Relaxed crystal structures

CuFeF6 (P2/c), relaxed in r2SCAN+U:
{"group": "P2/c", "cell": {"a": 5.265, "b": 4.991, "c": 7.256, "beta": 94.16}, "sites": [["Fe", "2a", 0, 0, 0], ["Cu", "2b", 0.5, 0.5, 0], ["F", "2e", 0, 0.1196, 0.25], ["F", "2f", 0.5, 0.3847, 0.25], ["F", "4g", 0.6899, 0.1955, 0.9423], ["F", "4g", 0.8043, 0.69, 0.0581]]}

CuFeF6 (P-31c), relaxed in r2SCAN+U:
{"group": "P-31c", "cell": {"a": 4.834, "c": 8.958}, "sites": [["Cu", "2b", 0, 0, 0], ["Fe", "2d", "2/3", "1/3", 0.25], ["F", "12i", 0.3316, 0.0285, 0.1227]]}

Fe2OF3 (C2/m), relaxed in r2SCAN+U:
{"group": "C2/m", "cell": {"a": 9.466, "b": 6.236, "c": 4.722, "beta": 92.3}, "sites": [["Fe", "4g", 0, 0.2266, 0], ["Fe", "4i", 0.2411, 0, 0.4913], ["O", "4i", 0.0976, 0, 0.1956], ["F", "4i", 0.4008, 0, 0.8072], ["F", "8j", 0.1437, 0.2572, 0.7085]]}

Fe2OF3 (P-1), relaxed in r2SCAN+U:
{"group": "P-1", "cell": {"a": 4.7, "b": 5.66, "c": 5.203, "alpha": 88.46, "beta": 90.25, "gamma": 92.42}, "sites": [["Fe", "2i", 0.0039, 0.14, 0.2206], ["Fe", "2i", 0.491, 0.3309, 0.7567], ["O", "2i", 0.2253, 0.1151, 0.92], ["F", "2i", 0.2667, 0.3837, 0.394], ["F", "2i", 0.7452, 0.3805, 0.0969], ["F", "2i", 0.7795, 0.1105, 0.5646]]}
